Relaxed structures from a DFT study of interstitial H in SiC (P63mc)

They can include metastable forms and reference structures, such as a clean host or a free molecule. Learned potentials proposed many of the starting structures, and made any amorphous part.

A periodic cell (C80HSi80, net moment 1 μB), relaxed in HSE06:
161
Lattice="-6.1558 10.6622 0 7.6948 -2.6655 -10.0772 -12.3116 -5.3311 0" pbc="T T T"
C -6.173 -5.34 -8.207
C -3.062 -5.34 -8.207
C -7.694 -2.666 -8.19
C -1.54 -2.666 -8.189
C 1.539 -2.665 -8.189
C 4.615 -2.668 -8.189
C -4.617 -2.647 -8.207
C -9.233 0 -8.189
C -6.157 0.002 -8.189
C -3.077 0.003 -8.189
C -0.001 0 -8.189
C 3.075 0 -8.19
C -10.773 2.667 -8.189
C -7.694 2.664 -8.189
C -4.617 2.666 -8.188
C -1.538 2.666 -8.189
C 1.539 2.666 -8.189
C -6.153 5.332 -8.189
C -3.077 5.331 -8.189
C 0.001 5.332 -8.189
Si -4.617 -6.207 -7.563
Si -6.145 -3.56 -7.563
Si -3.089 -3.56 -7.562
Si -0.001 -3.553 -7.559
Si -7.695 -0.89 -7.559
Si -4.617 -0.883 -7.561
Si -1.54 -0.89 -7.559
Si 1.537 -0.888 -7.559
Si 4.612 -0.891 -7.562
Si -9.235 1.778 -7.559
Si -6.156 1.777 -7.559
Si -3.077 1.778 -7.558
Si 0 1.777 -7.559
Si 3.079 1.777 -7.559
Si -7.69 4.44 -7.561
Si -4.616 4.443 -7.558
Si -1.538 4.443 -7.559
Si 1.539 4.443 -7.559
Si -3.079 7.107 -7.559
Si 0.001 7.109 -7.559
H -4.617 -4.443 -6.756
C -7.697 -6.221 -5.665
C -9.235 -3.554 -5.664
C -6.161 -3.551 -5.653
C -3.073 -3.551 -5.652
C -10.773 -0.888 -5.664
C -7.695 -0.888 -5.664
C -4.617 -0.886 -5.664
C -1.539 -0.887 -5.664
C 1.539 -0.888 -5.664
C -12.312 1.776 -5.664
C -9.233 1.777 -5.664
C -6.156 1.777 -5.664
C -3.078 1.778 -5.664
C 0 1.778 -5.664
C -10.773 4.437 -5.653
C -7.693 4.442 -5.664
C -4.616 4.442 -5.664
C -1.539 4.443 -5.664
C -6.154 7.108 -5.663
C -3.078 7.108 -5.664
Si -6.163 -5.335 -5.029
Si -7.703 -2.661 -5.036
Si -4.617 -2.658 -5.029
Si -1.531 -2.661 -5.036
Si -9.234 0 -5.041
Si -6.156 0.001 -5.04
Si -3.078 0.001 -5.04
Si 0 0.001 -5.041
Si 3.077 0 -5.041
Si -10.773 2.657 -5.036
Si -7.694 2.665 -5.04
Si -4.617 2.666 -5.04
Si -1.539 2.666 -5.041
Si 1.538 2.666 -5.041
Si -9.227 5.327 -5.029
Si -6.154 5.331 -5.04
Si -3.078 5.331 -5.041
Si 0 5.33 -5.041
Si -4.616 7.997 -5.04
Si -1.539 7.996 -5.041
C -9.234 -5.331 -3.151
C -10.773 -2.665 -3.152
C -12.312 0 -3.152
C -9.233 0 -3.152
C -6.156 0 -3.15
C -3.078 0 -3.151
C 0 0 -3.153
C -13.851 2.666 -3.151
C -7.695 2.666 -3.15
C -4.618 2.665 -3.152
C -1.54 2.665 -3.152
C -6.156 5.331 -3.15
C -3.078 5.331 -3.153
C -4.616 7.997 -3.151
C -7.696 -2.665 -3.148
C -4.617 -2.664 -3.144
C -10.773 2.665 -3.148
C -12.313 5.33 -3.144
C -9.232 5.331 -3.144
C -7.693 7.998 -3.147
Si -10.773 -4.443 -2.522
Si -7.697 -4.442 -2.517
Si -12.312 -1.777 -2.522
Si -9.234 -1.776 -2.52
Si -6.157 -1.776 -2.517
Si -3.077 -1.776 -2.517
Si -13.852 0.889 -2.522
Si -10.772 0.888 -2.52
Si -7.695 0.889 -2.519
Si -4.617 0.889 -2.52
Si -1.539 0.888 -2.522
Si -15.389 3.554 -2.52
Si -12.312 3.552 -2.517
Si -9.233 3.553 -2.517
Si -6.156 3.554 -2.52
Si -3.079 3.555 -2.522
Si -10.773 6.22 -2.517
Si -7.693 6.22 -2.517
Si -4.616 6.22 -2.52
Si -6.154 8.886 -2.518
C -10.773 -4.444 -0.629
C -12.312 -1.777 -0.628
C -9.232 -1.776 -0.628
C -6.156 -1.777 -0.623
C -13.853 0.89 -0.629
C -10.771 0.889 -0.628
C -7.695 0.889 -0.625
C -4.617 0.889 -0.625
C -1.539 0.886 -0.629
C -15.389 3.554 -0.625
C -12.312 3.553 -0.623
C -9.234 3.554 -0.623
C -6.156 3.554 -0.625
C -3.08 3.555 -0.629
C -13.851 6.22 -0.623
C -10.773 6.22 -0.623
C -7.694 6.22 -0.623
C -4.617 6.22 -0.625
C -9.233 8.885 -0.623
C -6.155 8.886 -0.624
Si -10.77 -2.667 -0.01
Si -7.695 -2.665 -0.001
Si -12.312 0.004 -0.01
Si -9.234 0 0
Si -6.156 0.001 -0.001
Si -3.078 0 -0.001
Si 0 0.001 -0.001
Si -13.851 2.665 -0.001
Si -10.772 2.665 -0.001
Si -7.695 2.665 -0.001
Si -4.617 2.666 -0.002
Si -1.543 2.664 -0.011
Si -15.39 5.331 -0.001
Si -12.312 5.331 0
Si -9.233 5.331 0
Si -6.155 5.331 -0.001
Si -3.078 5.331 -0.002
Si -10.772 7.997 0
Si -7.694 7.997 0
Si -4.617 7.997 -0.001

A periodic cell (C80HSi80, charge +1), relaxed in HSE06:
161
Lattice="-6.1558 10.6622 0 7.6948 -2.6655 -10.0772 -12.3116 -5.3311 0" pbc="T T T"
Si -6.157 -0.002 -10.076
Si -3.078 0 -10.073
Si 0.002 -0.001 -10.075
Si -4.617 2.665 -10.076
Si -1.538 2.665 -10.075
Si 1.541 2.665 -10.075
C -6.16 -5.336 -8.195
C -3.074 -5.337 -8.194
C -7.696 -2.667 -8.187
C -4.616 -2.671 -8.184
C -1.538 -2.667 -8.188
C 1.539 -2.666 -8.189
C 4.615 -2.667 -8.19
C -9.233 0 -8.187
C -6.155 -0.003 -8.188
C -3.079 -0.001 -8.187
C -0.001 0 -8.188
C 3.075 0.001 -8.19
C -10.772 2.65 -8.203
C -7.693 2.663 -8.189
C -4.616 2.665 -8.189
C -1.539 2.666 -8.188
C 1.538 2.667 -8.187
C -6.153 5.331 -8.189
C -3.077 5.33 -8.191
C 0 5.332 -8.187
Si -4.617 -6.243 -7.641
Si -6.162 -3.555 -7.565
Si -3.072 -3.556 -7.565
Si 0.003 -3.554 -7.559
Si -7.694 -0.888 -7.559
Si -4.616 -0.89 -7.558
Si -1.539 -0.888 -7.558
Si 1.536 -0.889 -7.559
Si 4.607 -0.892 -7.569
Si -9.23 1.775 -7.565
Si -6.152 1.774 -7.559
Si -3.077 1.777 -7.557
Si -0.001 1.778 -7.558
Si 3.074 1.778 -7.559
Si -7.685 4.438 -7.568
Si -4.613 4.441 -7.56
Si -1.539 4.443 -7.559
Si 1.539 4.443 -7.558
Si -3.08 7.106 -7.56
Si -0.004 7.107 -7.565
H -4.61 -5.067 -5.803
C -7.729 -6.231 -5.669
C -9.238 -3.551 -5.663
C -6.163 -3.566 -5.657
C -3.072 -3.57 -5.657
C -10.772 -0.881 -5.663
C -7.698 -0.881 -5.663
C -4.617 -0.896 -5.663
C -1.542 -0.889 -5.664
C 1.529 -0.889 -5.664
C -12.305 1.804 -5.665
C -9.239 1.803 -5.665
C -6.151 1.771 -5.664
C -3.076 1.777 -5.663
C -0.001 1.779 -5.663
C -7.66 4.428 -5.668
C -4.607 4.439 -5.664
C -10.774 4.488 -5.708
C -1.533 4.45 -5.664
C -6.154 7.107 -5.663
C -3.08 7.105 -5.664
Si -6.282 -5.322 -4.991
Si -7.707 -2.655 -5.036
Si -4.616 -2.661 -5.026
Si -1.529 -2.659 -5.036
Si -12.308 0.006 -5.038
Si -9.238 0.006 -5.038
Si -6.154 -0.002 -5.037
Si -3.078 0 -5.038
Si -0.005 0.003 -5.04
Si 3.05 0.006 -5.037
Si -10.772 2.653 -5.015
Si -7.679 2.656 -5.033
Si -4.612 2.663 -5.038
Si -1.537 2.669 -5.039
Si 1.535 2.671 -5.039
Si -9.106 5.338 -4.989
Si -6.127 5.334 -5.036
Si -3.073 5.33 -5.038
Si -4.617 7.998 -5.039
Si -1.552 7.99 -5.034
C -10.773 -2.662 -3.151
C -12.311 0.007 -3.151
C -9.234 0.007 -3.151
C -3.079 -0.001 -3.151
C -0.002 0.001 -3.151
C -4.616 2.665 -3.15
C -1.539 2.668 -3.151
C -4.616 7.997 -3.151
C -9.238 -5.329 -3.15
C -7.696 -2.663 -3.149
C -4.617 -2.667 -3.147
C -6.155 -0.001 -3.15
C -13.853 2.666 -3.148
C -10.772 2.682 -3.15
C -7.691 2.665 -3.148
C -12.319 5.328 -3.139
C -9.226 5.327 -3.138
C -6.151 5.331 -3.148
C -3.077 5.332 -3.15
C -7.694 7.996 -3.15
Si -10.777 -4.439 -2.521
Si -7.709 -4.435 -2.508
Si -12.313 -1.774 -2.521
Si -9.236 -1.772 -2.52
Si -6.157 -1.775 -2.516
Si -3.075 -1.774 -2.517
Si -13.852 0.887 -2.516
Si -10.773 0.888 -2.517
Si -7.691 0.887 -2.516
Si -4.616 0.889 -2.518
Si -1.541 0.89 -2.523
Si -12.321 3.55 -2.507
Si -9.224 3.549 -2.506
Si -15.394 3.555 -2.517
Si -6.151 3.554 -2.516
Si -3.078 3.555 -2.52
Si -10.772 6.224 -2.516
Si -7.68 6.226 -2.506
Si -4.612 6.221 -2.516
Si -6.154 8.886 -2.521
C -10.772 -4.443 -0.627
C -12.312 -1.776 -0.625
C -9.232 -1.774 -0.626
C -6.155 -1.777 -0.624
C -13.85 0.888 -0.622
C -10.773 0.891 -0.624
C -7.694 0.889 -0.623
C -4.617 0.889 -0.624
C -1.54 0.888 -0.628
C -15.389 3.554 -0.623
C -12.312 3.553 -0.621
C -9.233 3.553 -0.62
C -6.156 3.555 -0.623
C -3.08 3.555 -0.626
C -13.851 6.221 -0.621
C -10.773 6.217 -0.627
C -7.694 6.22 -0.619
C -4.616 6.22 -0.622
C -9.233 8.885 -0.624
C -6.155 8.882 -0.628
Si -10.769 -2.664 -0.013
Si -7.693 -2.663 -0.001
Si -12.312 0 -0.001
Si -9.232 0.002 -0.002
Si -6.155 0 -0.001
Si -3.08 0 -0.004
Si -0.001 -0.006 -0.019
Si -4.618 2.666 -0.003
Si -1.543 2.666 -0.014
Si -15.39 5.33 -0.002
Si -3.079 5.331 -0.001
Si -10.772 7.997 -0.002
Si -7.695 7.998 0
Si -4.616 7.996 -0.001

A periodic cell (C80HSi80, charge -1), relaxed in HSE06:
161
Lattice="-6.1558 10.6622 0 7.6948 -2.6655 -10.0772 -12.3116 -5.3311 0" pbc="T T T"
Si 1.601 -2.701 -10.049
Si 4.554 -2.702 -10.048
Si -3.077 5.403 -10.049
H 3.078 -3.554 -9.43
C -6.153 -5.324 -8.187
C -3.079 -5.332 -8.188
C -7.696 -2.665 -8.189
C -4.618 -2.663 -8.19
C -1.547 -2.667 -8.188
C 1.498 -2.642 -8.155
C 4.659 -2.642 -8.154
C -9.233 0 -8.188
C -6.157 -0.002 -8.19
C -3.078 0.001 -8.189
C -0.002 0.005 -8.188
C 3.078 -0.001 -8.188
C -10.765 2.664 -8.186
C -7.693 2.664 -8.189
C -4.621 2.659 -8.188
C -1.535 2.662 -8.188
C 1.539 2.666 -8.188
C -6.156 5.331 -8.19
C -3.077 5.284 -8.155
C 0 5.332 -8.187
Si -4.618 -6.22 -7.558
Si -6.155 -3.552 -7.56
Si -3.081 -3.554 -7.56
Si -0.007 -3.55 -7.553
Si -7.695 -0.889 -7.559
Si -4.616 -0.887 -7.56
Si -1.537 -0.889 -7.56
Si 1.531 -0.885 -7.55
Si -9.231 1.778 -7.558
Si -6.155 1.775 -7.56
Si -3.077 1.779 -7.56
Si -0.001 1.776 -7.56
Si 3.076 1.774 -7.561
Si -7.693 4.443 -7.558
Si -4.617 4.435 -7.553
Si 1.537 4.443 -7.558
Si -3.078 7.108 -7.641
Si 4.625 -0.884 -7.549
Si -1.539 4.434 -7.55
Si 0.008 7.112 -7.549
C -7.695 -6.213 -5.654
C -9.236 -3.554 -5.666
C -6.156 -3.553 -5.665
C -3.079 -3.555 -5.665
C -10.771 -0.889 -5.661
C -7.694 -0.889 -5.665
C -4.616 -0.888 -5.666
C -1.538 -0.889 -5.665
C 1.539 -0.884 -5.655
C -12.306 1.774 -5.654
C -9.232 1.776 -5.661
C -6.156 1.777 -5.665
C -3.077 1.778 -5.665
C -0.001 1.777 -5.662
C -10.774 4.442 -5.661
C -7.697 4.441 -5.662
C -4.622 4.443 -5.66
C -1.533 4.44 -5.655
C -6.158 7.103 -5.66
C -3.077 7.109 -5.685
Si -3.078 5.342 -5.051
Si -4.608 7.991 -5.051
Si -6.157 -5.329 -5.035
Si -7.698 -2.667 -5.044
Si -4.617 -2.665 -5.039
Si -1.536 -2.668 -5.043
Si -12.31 -0.001 -5.034
Si -9.232 0 -5.037
Si -6.155 0 -5.039
Si -3.077 0.001 -5.039
Si 0 0 -5.036
Si 3.077 0.001 -5.036
Si -10.772 2.665 -5.036
Si -7.694 2.664 -5.037
Si -4.617 2.67 -5.043
Si -1.539 2.665 -5.035
Si 1.538 2.664 -5.039
Si -9.235 5.331 -5.037
Si -6.157 5.33 -5.037
Si -1.547 7.992 -5.05
C -7.701 -2.669 -3.162
C -4.617 -2.665 -3.155
C -6.155 -0.001 -3.155
C -3.079 0 -3.155
C -13.849 2.666 -3.153
C -4.617 2.671 -3.161
C -3.077 5.333 -3.154
C -7.69 7.994 -3.161
C -4.616 7.996 -3.154
C -9.236 -5.331 -3.147
C -10.775 -2.667 -3.15
C -12.31 -0.001 -3.145
C -9.231 0 -3.148
C -0.004 0 -3.147
C -10.77 2.666 -3.147
C -7.694 2.664 -3.148
C -1.54 2.662 -3.147
C -12.31 5.334 -3.147
C -9.234 5.332 -3.148
C -6.156 5.331 -3.148
Si -10.776 -4.444 -2.516
Si -7.696 -4.442 -2.518
Si -12.314 -1.779 -2.516
Si -9.235 -1.779 -2.519
Si -6.163 -1.781 -2.525
Si -3.07 -1.781 -2.525
Si -13.851 0.89 -2.521
Si -10.77 0.888 -2.516
Si -7.689 0.885 -2.505
Si -4.616 0.897 -2.525
Si -1.546 0.885 -2.504
Si -15.389 3.552 -2.521
Si -12.311 3.556 -2.519
Si -9.231 3.555 -2.515
Si -6.154 3.554 -2.518
Si -3.079 3.556 -2.521
Si -10.772 6.226 -2.504
Si -7.694 6.221 -2.519
Si -4.615 6.22 -2.521
Si -6.155 8.883 -2.521
C -6.193 -1.799 -0.656
C -4.617 0.93 -0.656
C -9.197 8.864 -0.655
C -10.777 -4.445 -0.622
C -12.316 -1.779 -0.622
C -9.242 -1.779 -0.625
C -13.849 0.891 -0.625
C -10.77 0.888 -0.622
C -7.679 0.879 -0.616
C -1.556 0.878 -0.615
C -15.388 3.552 -0.625
C -12.309 3.557 -0.624
C -9.231 3.556 -0.622
C -6.157 3.558 -0.624
C -3.076 3.561 -0.625
C -13.855 6.214 -0.624
C -10.772 6.239 -0.616
C -7.691 6.217 -0.624
C -4.616 6.22 -0.625
C -6.149 8.884 -0.625
Si -10.777 -2.666 -0.001
Si -7.701 -2.669 -0.007
Si -12.31 -0.001 -0.002
Si -9.221 0.001 -0.002
Si -0.014 0.001 -0.001
Si -13.847 2.668 -0.002
Si -10.769 2.667 -0.002
Si -7.69 2.655 -0.002
Si -4.617 2.67 -0.007
Si -1.546 2.653 -0.002
Si -15.392 5.329 -0.002
Si -12.303 5.342 -0.002
Si -9.24 5.34 -0.002
Si -6.158 5.33 -0.002
Si -3.076 5.332 -0.002
Si -7.69 7.994 -0.006
Si -4.615 7.997 -0.002

A periodic cell (C80HSi80, charge +1), relaxed in HSE06:
161
Lattice="-6.1558 10.6622 0 7.6948 -2.6655 -10.0772 -12.3116 -5.3311 0" pbc="T T T"
C -6.155 -5.33 -8.19
C -3.075 -5.333 -8.202
C -7.697 -2.666 -8.195
C -4.617 -2.662 -8.201
C -1.528 -2.659 -8.21
C 1.536 -2.667 -8.193
C 4.615 -2.666 -8.193
C -9.238 -0.002 -8.196
C -6.16 -0.001 -8.198
C -3.08 0.001 -8.195
C -0.003 -0.002 -8.193
C 3.076 -0.002 -8.193
C -10.774 2.663 -8.196
C -7.698 2.662 -8.198
C -4.619 2.665 -8.196
C -1.541 2.665 -8.195
C 1.536 2.663 -8.194
C -6.157 5.329 -8.196
C -3.079 5.33 -8.195
C -0.002 5.33 -8.194
Si -4.616 -6.226 -7.573
Si -6.161 -3.55 -7.572
Si 0.001 -3.558 -7.572
Si -3.06 -3.544 -7.649
Si -7.7 -0.888 -7.567
Si -4.621 -0.881 -7.576
Si -1.542 -0.886 -7.572
Si 1.537 -0.89 -7.564
Si 4.614 -0.89 -7.564
Si -9.236 1.773 -7.567
Si -6.157 1.776 -7.569
Si -3.079 1.779 -7.566
Si -0.003 1.776 -7.565
Si 3.074 1.775 -7.565
Si -7.691 4.435 -7.576
Si -4.616 4.441 -7.566
Si -1.541 4.442 -7.564
Si 1.536 4.44 -7.564
Si -3.08 7.107 -7.565
Si -0.004 7.106 -7.565
H -4.079 -4.132 -5.819
C -7.695 -6.219 -5.669
C -9.238 -3.558 -5.67
C -3.12 -3.579 -5.714
C -6.15 -3.544 -5.663
C -10.778 -0.893 -5.67
C -7.699 -0.889 -5.67
C -4.623 -0.857 -5.675
C -1.56 -0.909 -5.672
C 1.532 -0.893 -5.669
C -12.318 1.776 -5.67
C -9.237 1.773 -5.67
C -6.155 1.778 -5.673
C -3.078 1.78 -5.671
C -0.008 1.768 -5.67
C -10.761 4.443 -5.664
C -7.672 4.421 -5.675
C -4.615 4.442 -5.671
C -1.541 4.442 -5.67
C -6.184 7.1 -5.672
C -3.088 7.107 -5.67
Si -6.165 -5.336 -5.034
Si -7.71 -2.664 -5.043
Si -1.529 -2.66 -5.022
Si -4.689 -2.564 -4.997
Si -9.242 -0.006 -5.046
Si -6.173 0.014 -5.043
Si -3.079 0.014 -5.04
Si -0.005 -0.007 -5.045
Si 3.073 -0.003 -5.045
Si -7.692 2.643 -5.043
Si -10.779 2.651 -5.043
Si -4.617 2.666 -5.044
Si -1.541 2.667 -5.045
Si 1.532 2.66 -5.046
Si -9.182 5.218 -4.997
Si -6.145 5.322 -5.04
Si -3.077 5.33 -5.045
Si -0.004 5.328 -5.046
Si -4.625 7.995 -5.044
Si -1.545 7.995 -5.045
C -9.238 -5.334 -3.158
C -10.778 -2.67 -3.158
C -7.699 -2.668 -3.156
C -12.316 -0.002 -3.157
C -9.238 -0.003 -3.157
C -6.16 0 -3.156
C -3.082 0.001 -3.155
C -0.008 -0.005 -3.158
C -13.855 2.664 -3.157
C -10.776 2.663 -3.156
C -7.697 2.662 -3.156
C -4.619 2.664 -3.156
C -1.542 2.664 -3.156
C -12.315 5.33 -3.154
C -6.157 5.327 -3.155
C -3.081 5.329 -3.157
C -7.712 7.987 -3.157
C -4.625 7.992 -3.158
C -4.62 -2.659 -3.145
C -9.23 5.325 -3.145
Si -10.778 -4.447 -2.528
Si -7.702 -4.445 -2.524
Si -12.316 -1.779 -2.528
Si -9.241 -1.78 -2.528
Si -6.172 -1.771 -2.514
Si -3.081 -1.768 -2.513
Si -13.855 0.887 -2.527
Si -10.778 0.884 -2.528
Si -7.699 0.886 -2.525
Si -4.621 0.89 -2.522
Si -1.542 0.891 -2.523
Si -12.317 3.549 -2.524
Si -9.237 3.537 -2.514
Si -6.157 3.549 -2.522
Si -15.395 3.551 -2.527
Si -3.08 3.553 -2.524
Si -10.78 6.215 -2.523
Si -7.689 6.212 -2.513
Si -4.617 6.216 -2.523
Si -6.158 8.884 -2.525
C -10.777 -4.448 -0.634
C -12.314 -1.778 -0.632
C -9.236 -1.779 -0.634
C -6.159 -1.778 -0.627
C -13.855 0.888 -0.633
C -10.775 0.888 -0.634
C -7.694 0.889 -0.633
C -4.62 0.887 -0.629
C -1.542 0.888 -0.629
C -15.395 3.551 -0.633
C -12.315 3.553 -0.631
C -9.236 3.552 -0.627
C -6.159 3.552 -0.629
C -3.08 3.552 -0.629
C -13.854 6.217 -0.631
C -10.774 6.219 -0.634
C -7.697 6.218 -0.627
C -4.62 6.217 -0.63
C -9.236 8.885 -0.627
C -6.162 8.881 -0.633
Si -10.775 -2.672 -0.02
Si -7.698 -2.669 -0.009
Si -12.317 0.001 -0.02
Si -9.232 0.001 -0.025
Si -6.157 0 -0.006
Si -3.081 0.001 -0.004
Si -0.004 -0.003 -0.01
Si -13.856 2.664 -0.011
Si -10.777 2.664 -0.009
Si -7.696 2.664 -0.005
Si -4.619 2.664 -0.006
Si -1.541 2.665 -0.007
Si -15.393 5.327 -0.011
Si -12.315 5.329 -0.009
Si -9.236 5.33 -0.005
Si -6.157 5.328 -0.004
Si -3.081 5.329 -0.009
Si -10.775 7.996 -0.005
Si -7.698 7.995 -0.003
Si -4.621 7.994 -0.009

A periodic cell (C80HSi80, charge -1), relaxed in HSE06:
161
Lattice="-6.1558 10.6622 0 7.6948 -2.6655 -10.0772 -12.3116 -5.3311 0" pbc="T T T"
Si -0.002 -5.329 -10.076
Si -7.688 -2.669 -10.061
Si -1.547 -2.67 -10.059
Si 1.536 -2.665 -10.074
Si -9.232 0 -10.073
Si -3.077 -0.002 -10.076
Si -0.002 -0.003 -10.075
Si -10.772 2.675 -10.06
Si -4.618 2.664 -10.076
Si -1.537 2.666 -10.076
Si 1.543 2.666 -10.074
Si 0.005 5.335 -10.074
C -6.207 -5.36 -8.235
C -3.028 -5.36 -8.233
C -7.669 -2.68 -8.178
C -1.565 -2.68 -8.175
C 1.533 -2.668 -8.186
C 4.61 -2.674 -8.189
C -4.617 -2.608 -8.234
C -9.23 0.002 -8.185
C -6.159 0.006 -8.189
C -3.074 0.009 -8.188
C -0.007 -0.003 -8.186
C 3.066 -0.001 -8.189
C -10.772 2.696 -8.177
C -7.691 2.66 -8.188
C -4.616 2.665 -8.187
C -1.535 2.67 -8.187
C 1.543 2.664 -8.187
C -6.146 5.331 -8.187
C -3.076 5.328 -8.188
C 0.004 5.337 -8.186
Si -0.019 -3.551 -7.559
Si -7.689 -0.904 -7.56
Si -4.617 -0.879 -7.57
Si -1.548 -0.906 -7.559
Si 1.533 -0.889 -7.56
Si 4.606 -0.894 -7.571
Si -9.244 1.79 -7.56
Si -6.159 1.774 -7.559
Si -3.074 1.779 -7.559
Si 0.003 1.775 -7.559
Si 3.097 1.779 -7.561
Si -7.686 4.438 -7.569
Si -4.615 4.443 -7.559
Si -1.533 4.447 -7.559
Si 1.543 4.444 -7.56
Si -3.081 7.106 -7.559
Si 0.012 7.124 -7.56
Si -4.617 -6.11 -7.533
Si -6.061 -3.609 -7.533
Si -3.174 -3.609 -7.532
H -4.617 -4.442 -6.945
C -7.697 -6.221 -5.669
C -9.236 -3.554 -5.662
C -10.772 -0.888 -5.664
C -7.695 -0.888 -5.662
C -4.617 -0.887 -5.668
C -1.538 -0.886 -5.661
C 1.538 -0.889 -5.664
C -12.312 1.775 -5.662
C -9.233 1.776 -5.662
C -6.156 1.776 -5.663
C -3.078 1.778 -5.663
C 0 1.778 -5.664
C -7.693 4.442 -5.666
C -4.616 4.442 -5.664
C -1.538 4.442 -5.664
C -6.153 7.108 -5.66
C -3.078 7.108 -5.664
C -6.172 -3.545 -5.636
C -3.061 -3.544 -5.635
C -10.773 4.424 -5.635
Si -6.154 -5.33 -5.035
Si -7.7 -2.663 -5.034
Si -4.617 -2.668 -5.034
Si -1.533 -2.662 -5.032
Si -9.231 0.002 -5.044
Si -6.156 -0.002 -5.042
Si -3.08 -0.002 -5.043
Si -0.001 0 -5.043
Si 3.08 0 -5.044
Si -10.772 2.66 -5.034
Si -7.696 2.667 -5.042
Si -4.618 2.665 -5.042
Si -1.539 2.665 -5.041
Si 1.54 2.666 -5.042
Si -9.235 5.332 -5.034
Si -6.157 5.331 -5.041
Si -3.078 5.332 -5.043
Si 0.001 5.332 -5.041
Si -4.617 7.996 -5.04
Si -1.537 7.999 -5.044
C -9.233 -5.332 -3.153
C -10.773 -2.665 -3.152
C -12.311 0 -3.152
C -9.233 0 -3.155
C -3.079 -0.001 -3.152
C 0.001 -0.001 -3.155
C -13.85 2.666 -3.153
C -4.619 2.665 -3.153
C -1.54 2.665 -3.153
C -3.079 5.332 -3.156
C -7.699 -2.663 -3.143
C -4.617 -2.663 -3.142
C -6.157 0 -3.15
C -10.772 2.661 -3.143
C -7.695 2.665 -3.15
C -12.314 5.33 -3.142
C -9.23 5.33 -3.141
C -6.155 5.331 -3.149
C -7.688 8 -3.14
C -4.616 7.997 -3.149
Si -10.773 -4.444 -2.523
Si -7.696 -4.441 -2.517
Si -12.312 -1.777 -2.518
Si -9.233 -1.774 -2.518
Si -6.157 -1.777 -2.516
Si -3.076 -1.777 -2.516
Si -13.853 0.889 -2.523
Si -10.77 0.887 -2.518
Si -7.697 0.887 -2.517
Si -4.618 0.888 -2.519
Si -1.538 0.885 -2.523
Si -15.388 3.555 -2.519
Si -12.311 3.552 -2.517
Si -9.234 3.553 -2.516
Si -6.157 3.554 -2.519
Si -3.081 3.556 -2.523
Si -10.773 6.219 -2.517
Si -7.693 6.221 -2.515
Si -4.615 6.22 -2.516
Si -6.152 8.888 -2.512
C -10.772 -4.447 -0.635
C -12.312 -1.777 -0.627
C -9.23 -1.773 -0.631
C -6.155 -1.777 -0.622
C -13.855 0.891 -0.635
C -10.768 0.89 -0.631
C -7.699 0.886 -0.621
C -4.618 0.888 -0.624
C -1.539 0.882 -0.635
C -15.389 3.554 -0.625
C -12.312 3.553 -0.622
C -9.233 3.555 -0.622
C -6.158 3.554 -0.624
C -3.084 3.557 -0.635
C -13.851 6.22 -0.622
C -10.772 6.219 -0.621
C -7.692 6.221 -0.62
C -4.613 6.219 -0.621
C -9.233 8.884 -0.622
C -6.152 8.89 -0.618
Si -10.763 -2.671 -0.011
Si -12.312 0.011 -0.011
Si -3.076 0 0.001
Si -13.852 2.663 0.001
Si -4.617 2.667 0
Si -1.55 2.659 -0.012
Si -15.392 5.331 0.001
Si -10.772 7.997 0.001
